Relaxed structures from a DFT study of these cases:
- the reaction Zn* + Hacnac(g) → Zn(acnac)* + H* (on O) (acnac = 4-iminopent-2-en-2-olate) at a top Zn atom (originally bonded to 3 O) on bare wurtzite ZnO(10-10)
- a top Zn atom (originally bonded to 3 O) carrying 1 acnac (the surface has 1 H on its O atoms; acnac = 4-iminopent-2-en-2-olate) on bare wurtzite ZnO(10-10)

They can include metastable forms and reference structures, such as a clean host or a free molecule. Learned potentials proposed many of the starting structures, and made any amorphous part.

A slab (C5H9NO65Zn64), relaxed in r2SCAN+rVV10 with the first 64 atoms held:
144
Lattice="12.232 0 0 -5.4269 10.9622 0 0 0 30" pbc="T T F"
O 2.527 0.332 6
O 8.643 0.332 6
O 4.228 3.072 6
O 10.344 3.072 6
O -0.187 5.813 6
O 5.929 5.813 6
O 1.514 8.554 6
O 7.63 8.554 6
Zn 0.992 1.289 6.344
Zn 7.108 1.289 6.344
Zn 2.693 4.03 6.344
Zn 8.809 4.03 6.344
Zn -1.722 6.77 6.344
Zn 4.394 6.77 6.344
Zn -0.02 9.511 6.344
Zn 6.096 9.511 6.344
Zn 3.892 1.382 6.815
Zn 10.008 1.382 6.815
Zn -0.522 4.123 6.815
Zn 5.593 4.123 6.815
Zn 1.179 6.863 6.815
Zn 7.295 6.863 6.815
Zn -3.236 9.604 6.815
Zn 2.88 9.604 6.815
O 5.562 0.35 6.964
O 11.678 0.35 6.964
O 1.147 3.091 6.964
O 7.263 3.091 6.964
O 2.848 5.832 6.964
O 8.964 5.832 6.964
O -1.566 8.572 6.964
O 4.55 8.572 6.964
O 3.349 1.715 8.765
O 9.465 1.715 8.765
O -1.066 4.455 8.765
O 5.05 4.455 8.765
O 0.635 7.196 8.765
O 6.751 7.196 8.765
O -3.779 9.936 8.765
O 2.336 9.936 8.765
Zn 6.102 0.01 8.878
Zn 12.218 0.01 8.878
Zn 1.687 2.75 8.878
Zn 7.803 2.75 8.878
Zn 3.389 5.491 8.878
Zn 9.505 5.491 8.878
Zn -1.026 8.231 8.878
Zn 5.09 8.231 8.878
Zn 3.021 0.02 9.675
Zn 9.136 0.02 9.675
Zn 4.722 2.76 9.675
Zn 10.838 2.76 9.675
Zn 0.307 5.501 9.675
Zn 6.423 5.501 9.675
Zn 2.008 8.242 9.675
Zn 8.124 8.242 9.675
O 0.285 1.722 9.758
O 6.401 1.722 9.758
O 1.986 4.463 9.758
O 8.102 4.463 9.758
O -2.428 7.203 9.758
O 3.688 7.203 9.758
O -0.727 9.944 9.758
O 5.389 9.944 9.758
O 7.587 8.578 11.53
O 2.499 0.331 11.571
O 8.596 0.353 11.554
Zn 0.824 1.379 11.64
Zn 6.915 1.396 11.649
O 4.224 3.112 11.58
O 10.308 3.09 11.56
Zn 2.531 4.128 11.64
Zn 8.619 4.121 11.633
O -0.208 5.825 11.562
O 5.911 5.837 11.557
Zn -1.878 6.87 11.611
Zn 4.235 6.866 11.637
O 1.46 8.57 11.559
Zn -0.213 9.621 11.638
Zn 5.916 9.61 11.644
Zn 3.892 1.391 12.432
Zn 10.003 1.372 12.436
Zn -0.517 4.108 12.431
Zn 1.191 6.857 12.436
Zn 2.868 9.603 12.429
Zn 5.622 4.163 12.508
O 8.983 5.833 12.514
Zn 7.307 6.883 12.472
O 4.525 8.571 12.541
Zn -3.288 9.576 12.49
O 5.547 0.339 12.567
O 11.672 0.349 12.554
O 1.149 3.083 12.557
O 7.259 3.082 12.558
O 2.85 5.826 12.562
O -1.588 8.555 12.551
O 9.452 1.71 14.346
O 6.819 7.229 14.301
O 2.315 9.937 14.344
O 3.37 1.723 14.358
O -1.078 4.483 14.352
O 5.124 4.503 14.427
Zn 9.418 5.443 14.387
O 0.592 7.195 14.361
Zn -1.05 8.281 14.426
O -3.774 9.881 14.372
Zn 6.075 0.012 14.522
Zn 1.688 2.733 14.504
Zn 7.776 2.764 14.513
Zn 3.426 5.481 14.495
Zn 5.118 8.189 14.462
Zn -5.42 10.952 14.495
Zn -1.236 2.658 14.945
Zn 0.517 5.366 14.919
Zn 2.17 8.131 14.939
Zn -2.256 10.868 14.924
Zn 3.886 10.857 14.937
Zn 4.909 2.691 14.974
O 0.301 1.702 15.324
O 6.421 1.694 15.338
O 2.046 4.432 15.319
O 8.141 4.437 15.313
Zn 6.577 5.515 15.312
O -2.491 7.207 15.341
O 3.707 7.192 15.307
O -0.724 9.908 15.347
O 5.418 9.903 15.287
Zn 7.907 8.264 15.546
H -2.258 7.037 16.262
O 6.785 6.699 16.888
N -4.27 9.232 17.241
H -3.737 10.097 17.22
H 4.178 6.097 17.362
C 5.993 7.055 17.837
C 4.895 6.103 18.192
C 7.055 9.284 18.2
H 5.304 5.096 18.301
H -0.072 0.416 18.379
C 6.124 8.269 18.497
C 7.002 10.54 19.027
H 4.373 6.386 19.104
H 5.427 8.469 19.297
H -4.248 10.756 19.452
H 6.278 10.474 19.835

A slab (C5H9NO65Zn64), relaxed in r2SCAN+rVV10 with the first 64 atoms held:
144
Lattice="12.232 0 0 -5.4269 10.9622 0 0 0 30" pbc="T T F"
O 2.527 0.332 6
O 8.643 0.332 6
O 4.228 3.072 6
O 10.344 3.072 6
O -0.187 5.813 6
O 5.929 5.813 6
O 1.514 8.554 6
O 7.63 8.554 6
Zn 0.992 1.289 6.344
Zn 7.108 1.289 6.344
Zn 2.693 4.03 6.344
Zn 8.809 4.03 6.344
Zn -1.722 6.77 6.344
Zn 4.394 6.77 6.344
Zn -0.02 9.511 6.344
Zn 6.096 9.511 6.344
Zn 3.892 1.382 6.815
Zn 10.008 1.382 6.815
Zn -0.522 4.123 6.815
Zn 5.593 4.123 6.815
Zn 1.179 6.863 6.815
Zn 7.295 6.863 6.815
Zn -3.236 9.604 6.815
Zn 2.88 9.604 6.815
O 5.562 0.35 6.964
O 11.678 0.35 6.964
O 1.147 3.091 6.964
O 7.263 3.091 6.964
O 2.848 5.832 6.964
O 8.964 5.832 6.964
O -1.566 8.572 6.964
O 4.55 8.572 6.964
O 3.349 1.715 8.765
O 9.465 1.715 8.765
O -1.066 4.455 8.765
O 5.05 4.455 8.765
O 0.635 7.196 8.765
O 6.751 7.196 8.765
O -3.779 9.936 8.765
O 2.336 9.936 8.765
Zn 6.102 0.01 8.878
Zn 12.218 0.01 8.878
Zn 1.687 2.75 8.878
Zn 7.803 2.75 8.878
Zn 3.389 5.491 8.878
Zn 9.505 5.491 8.878
Zn -1.026 8.231 8.878
Zn 5.09 8.231 8.878
Zn 3.021 0.02 9.675
Zn 9.136 0.02 9.675
Zn 4.722 2.76 9.675
Zn 10.838 2.76 9.675
Zn 0.307 5.501 9.675
Zn 6.423 5.501 9.675
Zn 2.008 8.242 9.675
Zn 8.124 8.242 9.675
O 0.285 1.722 9.758
O 6.401 1.722 9.758
O 1.986 4.463 9.758
O 8.102 4.463 9.758
O -2.428 7.203 9.758
O 3.688 7.203 9.758
O -0.727 9.944 9.758
O 5.389 9.944 9.758
O 5.886 5.836 11.53
O 2.486 0.312 11.58
O 8.601 0.367 11.559
Zn 0.826 1.379 11.64
Zn 6.917 1.402 11.638
O 4.213 3.092 11.571
O 10.321 3.08 11.562
Zn 2.531 4.13 11.64
Zn 8.644 4.116 11.611
O -0.221 5.833 11.56
Zn -1.893 6.89 11.633
Zn 4.219 6.877 11.644
O 1.471 8.581 11.554
O 7.597 8.554 11.557
Zn -0.207 9.627 11.649
Zn 5.932 9.601 11.636
Zn 3.881 1.374 12.432
Zn 10.016 1.368 12.436
Zn -0.51 4.119 12.43
Zn 1.183 6.867 12.437
Zn 2.872 9.609 12.43
O 7.262 3.107 12.55
Zn 5.593 4.177 12.488
O 8.965 5.805 12.513
Zn 7.28 6.839 12.471
O 4.533 8.584 12.541
Zn -3.263 9.555 12.509
O 11.676 0.341 12.562
O 5.559 0.359 12.568
O 1.148 3.081 12.556
O 2.841 5.827 12.554
O -1.566 8.57 12.558
O 6.754 7.123 14.3
O 0.636 7.213 14.347
O 2.328 9.958 14.344
O 3.351 1.695 14.358
O 9.447 1.755 14.36
Zn 7.746 2.745 14.425
O -1.093 4.458 14.351
O 5.104 4.478 14.37
Zn -2.722 5.589 14.385
O -3.788 9.853 14.427
Zn 6.087 0.031 14.522
Zn 1.699 2.754 14.504
Zn 3.415 5.477 14.497
Zn -1.053 8.248 14.514
Zn 5.139 8.22 14.463
Zn 6.814 10.94 14.495
Zn -1.181 2.636 14.917
Zn 4.889 2.681 14.925
Zn 0.473 5.409 14.945
Zn 2.202 8.14 14.939
Zn 3.882 10.888 14.938
Zn -2.259 10.848 14.974
O 0.334 1.681 15.319
O 6.43 1.734 15.348
O 2.01 4.454 15.322
O 8.075 4.512 15.336
O -2.391 7.179 15.313
O 3.737 7.192 15.29
Zn 8.181 8.103 15.313
O -0.694 9.936 15.339
O 5.406 9.928 15.307
Zn 6.314 5.685 15.541
H 8.329 4.379 16.258
O 7.208 7.391 16.887
H 4.984 4.309 17.229
N 5.499 5.185 17.243
H 6.556 9.984 17.376
C 6.534 7.93 17.841
C 5.044 5.962 18.209
C 6.882 9.34 18.201
H -4.266 9.435 18.304
H 3.016 5.364 18.415
C 5.519 7.255 18.504
C 3.91 5.43 19.041
H 6.399 9.67 19.119
H 5.027 7.78 19.31
H 4.137 4.422 19.395
H 3.693 6.062 19.899

A slab (C5H9NO65Zn64), relaxed in r2SCAN+rVV10 with the first 64 atoms held:
144
Lattice="12.232 0 0 -5.4269 10.9622 0 0 0 30" pbc="T T F"
O 2.527 0.332 6
O 8.643 0.332 6
O 4.228 3.072 6
O 10.344 3.072 6
O -0.187 5.813 6
O 5.929 5.813 6
O 1.514 8.554 6
O 7.63 8.554 6
Zn 0.992 1.289 6.344
Zn 7.108 1.289 6.344
Zn 2.693 4.03 6.344
Zn 8.809 4.03 6.344
Zn -1.722 6.77 6.344
Zn 4.394 6.77 6.344
Zn -0.02 9.511 6.344
Zn 6.096 9.511 6.344
Zn 3.892 1.382 6.815
Zn 10.008 1.382 6.815
Zn -0.522 4.123 6.815
Zn 5.593 4.123 6.815
Zn 1.179 6.863 6.815
Zn 7.295 6.863 6.815
Zn -3.236 9.604 6.815
Zn 2.88 9.604 6.815
O 5.562 0.35 6.964
O 11.678 0.35 6.964
O 1.147 3.091 6.964
O 7.263 3.091 6.964
O 2.848 5.832 6.964
O 8.964 5.832 6.964
O -1.566 8.572 6.964
O 4.55 8.572 6.964
O 3.349 1.715 8.765
O 9.465 1.715 8.765
O -1.066 4.455 8.765
O 5.05 4.455 8.765
O 0.635 7.196 8.765
O 6.751 7.196 8.765
O -3.779 9.936 8.765
O 2.336 9.936 8.765
Zn 6.102 0.01 8.878
Zn 12.218 0.01 8.878
Zn 1.687 2.75 8.878
Zn 7.803 2.75 8.878
Zn 3.389 5.491 8.878
Zn 9.505 5.491 8.878
Zn -1.026 8.231 8.878
Zn 5.09 8.231 8.878
Zn 3.021 0.02 9.675
Zn 9.136 0.02 9.675
Zn 4.722 2.76 9.675
Zn 10.838 2.76 9.675
Zn 0.307 5.501 9.675
Zn 6.423 5.501 9.675
Zn 2.008 8.242 9.675
Zn 8.124 8.242 9.675
O 0.285 1.722 9.758
O 6.401 1.722 9.758
O 1.986 4.463 9.758
O 8.102 4.463 9.758
O -2.428 7.203 9.758
O 3.688 7.203 9.758
O -0.727 9.944 9.758
O 5.389 9.944 9.758
O 7.587 8.577 11.53
O 2.493 0.332 11.557
O 8.599 0.359 11.554
Zn 0.828 1.378 11.637
Zn 6.921 1.405 11.648
O 4.187 3.052 11.581
O 10.302 3.108 11.559
Zn 2.527 4.12 11.64
Zn 8.618 4.143 11.638
O -0.21 5.821 11.562
O 5.914 5.833 11.571
Zn -1.887 6.856 11.611
Zn 4.233 6.871 11.64
O 1.48 8.573 11.56
Zn -0.192 9.63 11.632
Zn 5.921 9.618 11.644
Zn 10 1.388 12.429
Zn -0.514 4.109 12.435
Zn 5.583 4.115 12.432
Zn 1.192 6.86 12.43
Zn 2.884 9.608 12.437
O 11.661 0.362 12.543
Zn 3.865 1.334 12.509
O 8.963 5.847 12.55
Zn 7.294 6.918 12.489
O -1.566 8.545 12.512
Zn -3.251 9.58 12.472
O 5.562 0.348 12.557
O 1.146 3.08 12.562
O 7.26 3.099 12.568
O 2.85 5.822 12.555
O 4.543 8.568 12.555
O 9.455 1.737 14.344
O -3.776 9.863 14.302
O 2.337 9.953 14.346
O 3.34 1.63 14.428
O 5.052 4.436 14.358
O -1.084 4.495 14.359
Zn 9.447 5.484 14.424
O 0.608 7.198 14.35
O 6.806 7.22 14.371
Zn -1.02 8.329 14.384
Zn 6.075 0.027 14.513
Zn 1.71 2.718 14.494
Zn 7.787 2.772 14.523
Zn 3.4 5.495 14.502
Zn 5.117 8.22 14.498
Zn -5.392 10.959 14.466
Zn -1.222 2.666 14.937
Zn 0.521 5.376 14.917
Zn 6.59 5.423 14.925
Zn 2.174 8.149 14.944
Zn 3.901 10.882 14.939
Zn 4.868 2.627 14.974
O 0.302 1.706 15.308
O 6.432 1.716 15.339
O 2.036 4.42 15.317
O 8.131 4.476 15.349
O 3.711 7.195 15.32
O -2.454 7.251 15.336
O -0.689 9.919 15.312
O 5.436 9.934 15.294
Zn -2.349 10.843 15.314
Zn 8.021 8.422 15.542
H -2.199 7.12 16.257
O -3.317 10.129 16.89
H 6.687 7.046 17.229
N 7.203 7.921 17.243
H 1.446 1.756 17.376
C -3.993 10.666 17.843
C 1.779 1.115 18.201
C 6.749 8.698 18.209
H 2.863 1.214 18.298
H 4.685 8.265 18.441
C 7.225 9.991 18.505
C 5.603 8.178 19.032
H 1.299 1.445 19.121
H 5.741 7.121 19.266
H 6.733 10.514 19.313
H 5.474 8.733 19.959

A slab (C5H9NO65Zn64), relaxed in r2SCAN+rVV10 with the first 64 atoms held:
144
Lattice="12.232 0 0 -5.4269 10.9622 0 0 0 30" pbc="T T F"
O 2.527 0.332 6
O 8.643 0.332 6
O 4.228 3.072 6
O 10.344 3.072 6
O -0.187 5.813 6
O 5.929 5.813 6
O 1.514 8.554 6
O 7.63 8.554 6
Zn 0.992 1.289 6.344
Zn 7.108 1.289 6.344
Zn 2.693 4.03 6.344
Zn 8.809 4.03 6.344
Zn -1.722 6.77 6.344
Zn 4.394 6.77 6.344
Zn -0.02 9.511 6.344
Zn 6.096 9.511 6.344
Zn 3.892 1.382 6.815
Zn 10.008 1.382 6.815
Zn -0.522 4.123 6.815
Zn 5.593 4.123 6.815
Zn 1.179 6.863 6.815
Zn 7.295 6.863 6.815
Zn -3.236 9.604 6.815
Zn 2.88 9.604 6.815
O 5.562 0.35 6.964
O 11.678 0.35 6.964
O 1.147 3.091 6.964
O 7.263 3.091 6.964
O 2.848 5.832 6.964
O 8.964 5.832 6.964
O -1.566 8.572 6.964
O 4.55 8.572 6.964
O 3.349 1.715 8.765
O 9.465 1.715 8.765
O -1.066 4.455 8.765
O 5.05 4.455 8.765
O 0.635 7.196 8.765
O 6.751 7.196 8.765
O -3.779 9.936 8.765
O 2.336 9.936 8.765
Zn 6.102 0.01 8.878
Zn 12.218 0.01 8.878
Zn 1.687 2.75 8.878
Zn 7.803 2.75 8.878
Zn 3.389 5.491 8.878
Zn 9.505 5.491 8.878
Zn -1.026 8.231 8.878
Zn 5.09 8.231 8.878
Zn 3.021 0.02 9.675
Zn 9.136 0.02 9.675
Zn 4.722 2.76 9.675
Zn 10.838 2.76 9.675
Zn 0.307 5.501 9.675
Zn 6.423 5.501 9.675
Zn 2.008 8.242 9.675
Zn 8.124 8.242 9.675
O 0.285 1.722 9.758
O 6.401 1.722 9.758
O 1.986 4.463 9.758
O 8.102 4.463 9.758
O -2.428 7.203 9.758
O 3.688 7.203 9.758
O -0.727 9.944 9.758
O 5.389 9.944 9.758
O 7.587 8.576 11.532
O 2.503 0.333 11.569
O 8.592 0.352 11.553
Zn 0.83 1.38 11.634
Zn 6.911 1.394 11.647
O 4.226 3.107 11.585
O 10.307 3.094 11.56
Zn 2.537 4.129 11.641
Zn 8.619 4.125 11.633
O -0.207 5.825 11.562
O 5.91 5.837 11.559
Zn -1.879 6.87 11.613
Zn 4.232 6.866 11.639
O 1.461 8.567 11.559
Zn -0.212 9.619 11.639
Zn 5.913 9.605 11.641
Zn 3.893 1.385 12.443
Zn 9.998 1.375 12.429
Zn -0.511 4.107 12.429
Zn 1.196 6.853 12.439
Zn 2.864 9.604 12.432
O 11.668 0.353 12.534
Zn 5.619 4.163 12.511
O 8.978 5.837 12.518
Zn 7.301 6.886 12.475
O 4.522 8.573 12.54
Zn -3.283 9.578 12.482
O 5.55 0.335 12.572
O 1.154 3.081 12.553
O 7.259 3.081 12.554
O 2.855 5.823 12.569
O -1.587 8.555 12.552
O 9.46 1.699 14.344
O -1.069 4.481 14.349
O 6.797 7.229 14.307
O 2.32 9.939 14.349
O 3.374 1.706 14.371
O 5.138 4.504 14.437
Zn 9.433 5.445 14.386
O 0.59 7.191 14.358
Zn -1.05 8.277 14.43
O -3.783 9.895 14.356
Zn -0.001 0.008 14.461
Zn 6.077 0.011 14.527
Zn 1.695 2.726 14.497
Zn 7.78 2.746 14.498
Zn 3.435 5.482 14.516
Zn 5.097 8.189 14.471
Zn -1.234 2.659 14.943
Zn 0.528 5.364 14.919
Zn 2.161 8.132 14.945
Zn 3.9 10.846 14.941
Zn 4.907 2.69 14.976
Zn -2.261 10.849 14.956
O 0.304 1.702 15.314
O 6.423 1.696 15.344
O 2.052 4.421 15.313
O 8.164 4.414 15.303
Zn 6.603 5.514 15.296
O -2.49 7.204 15.33
O 3.696 7.195 15.312
O 5.442 9.901 15.282
O -0.715 9.902 15.355
Zn 7.884 8.294 15.515
H -2.28 7.049 16.261
O 6.998 6.661 16.891
N -4.067 9.2 17.228
H -4.008 10.213 17.242
H 7.875 4.27 17.657
C 7.656 6.35 17.952
C 7.519 4.942 18.444
C -3.689 8.655 18.359
H 6.46 4.724 18.604
C 8.439 7.268 18.643
H -3.023 10.559 19.126
H 8.066 4.763 19.368
C -3.126 9.524 19.449
H -3.343 6.932 19.568
H -2.144 9.155 19.751
H -3.767 9.487 20.332
